Relaxed structures: TiN(001) on BeAl2O4(100) (olivine structure)

The metal film is strained to fit the substrate, and the learned potential PET-MAD placed it. DFT then relaxed the substrate's upper half and the film's two nearest planes, with the rest of the film rigid.

The substrate's slab alone (24 Al, 12 Be and 48 O atoms), relaxed in r2SCAN+rVV10:
84
Lattice="0 4.4155 0 -16.3919 0 0 0 0 27.584" pbc="T T F"
O -13.579 3.331 5.5
O -11.011 3.33 5.5
O -8.115 3.331 5.5
O -5.548 3.33 5.5
O -2.651 3.331 5.5
O -0.084 3.33 5.5
Al -15.027 4.145 5.519
Al -9.563 4.145 5.519
Al -4.099 4.145 5.519
Be -12.295 4.084 6.069
Be -6.831 4.084 6.069
Be -1.367 4.084 6.069
O -12.295 1.17 6.333
O -6.831 1.17 6.333
O -1.367 1.17 6.333
O -15.027 1.15 6.449
O -9.563 1.15 6.449
O -4.099 1.15 6.449
Al -13.592 2.179 7.04
Al -10.998 2.179 7.04
Al -8.128 2.179 7.04
Al -5.534 2.179 7.04
Al -2.664 2.179 7.04
Al -0.07 2.179 7.04
O -12.295 3.322 7.7
O -6.831 3.322 7.7
O -1.367 3.322 7.7
O -15.027 3.178 7.851
O -9.563 3.178 7.851
O -4.099 3.178 7.851
Be -15.027 0.302 8.078
Be -9.563 0.302 8.078
Be -4.099 0.302 8.078
O -16.296 1.089 8.639
O -13.757 1.089 8.639
O -10.833 1.089 8.639
O -8.293 1.089 8.639
O -5.369 1.089 8.639
O -2.829 1.089 8.639
Al -12.294 0.024 9.202
Al -6.83 0.024 9.202
Al -1.366 0.024 9.202
Al -15.026 2.226 9.655
Al -9.563 2.226 9.655
Al -4.099 2.226 9.655
O -13.565 3.295 10.2
O -11.025 3.295 10.2
O -8.101 3.295 10.2
O -5.561 3.295 10.2
O -2.637 3.295 10.2
O -0.097 3.295 10.2
Be -12.295 2.507 10.757
Be -6.831 2.507 10.757
Be -1.367 2.507 10.757
O -12.295 0.968 10.988
O -6.831 0.968 10.988
O -1.367 0.968 10.988
O -15.027 1.109 11.142
O -9.563 1.109 11.142
O -4.099 1.109 11.142
Al -16.325 4.383 11.8
Al -13.728 4.383 11.799
Al -10.861 4.383 11.8
Al -8.264 4.383 11.799
Al -5.397 4.383 11.8
Al -2.8 4.383 11.799
O -12.295 3.355 12.392
O -6.831 3.355 12.392
O -1.367 3.355 12.392
O -15.027 3.373 12.506
O -9.563 3.373 12.506
O -4.099 3.373 12.506
Be -15.027 1.873 12.776
Be -9.563 1.873 12.776
Be -4.099 1.873 12.776
O -16.311 1.119 13.341
O -13.743 1.119 13.341
O -10.847 1.119 13.341
O -8.279 1.119 13.341
O -5.383 1.119 13.341
O -2.815 1.119 13.341
Al -12.295 1.933 13.319
Al -6.831 1.933 13.319
Al -1.367 1.933 13.319

The strained film alone (32 N and 32 Ti atoms), relaxed in r2SCAN+rVV10:
64
Lattice="0 4.4155 0 -16.3919 0 0 0 0 27.584" pbc="T T F"
N -12.711 0.821 15.559
N -8.613 0.821 15.559
N -4.515 0.821 15.559
N -0.417 0.821 15.559
N -14.76 3.028 15.559
N -10.662 3.028 15.559
N -6.564 3.028 15.559
N -2.466 3.028 15.559
Ti -14.76 0.82 15.716
Ti -10.662 0.82 15.716
Ti -6.564 0.82 15.716
Ti -2.466 0.82 15.716
Ti -12.711 3.028 15.716
Ti -8.613 3.028 15.716
Ti -4.515 3.028 15.716
Ti -0.417 3.028 15.716
N -14.76 0.82 17.701
Ti -12.711 0.821 17.722
N -10.662 0.82 17.701
Ti -8.613 0.821 17.722
N -6.564 0.82 17.701
Ti -4.515 0.821 17.722
N -2.466 0.82 17.701
Ti -0.417 0.821 17.722
Ti -14.76 3.029 17.722
N -12.711 3.028 17.701
Ti -10.662 3.029 17.722
N -8.613 3.028 17.701
Ti -6.564 3.029 17.722
N -4.515 3.028 17.701
Ti -2.466 3.029 17.722
N -0.417 3.028 17.701
Ti -14.76 0.819 19.825
N -12.711 0.819 19.825
Ti -10.662 0.819 19.825
N -8.613 0.819 19.825
Ti -6.564 0.819 19.825
N -4.515 0.819 19.825
Ti -2.466 0.819 19.825
N -0.417 0.819 19.825
N -14.76 3.027 19.825
Ti -12.711 3.027 19.825
N -10.662 3.027 19.825
Ti -8.613 3.027 19.825
N -6.564 3.027 19.825
Ti -4.515 3.027 19.825
N -2.466 3.027 19.825
Ti -0.417 3.027 19.825
N -14.76 0.819 21.937
Ti -12.711 0.819 21.937
N -10.662 0.819 21.937
Ti -8.613 0.819 21.937
N -6.564 0.819 21.937
Ti -4.515 0.819 21.937
N -2.466 0.819 21.937
Ti -0.417 0.819 21.937
Ti -14.76 3.027 21.937
N -12.711 3.027 21.937
Ti -10.662 3.027 21.937
N -8.613 3.027 21.937
Ti -6.564 3.027 21.937
N -4.515 3.027 21.937
Ti -2.466 3.027 21.937
N -0.417 3.027 21.937
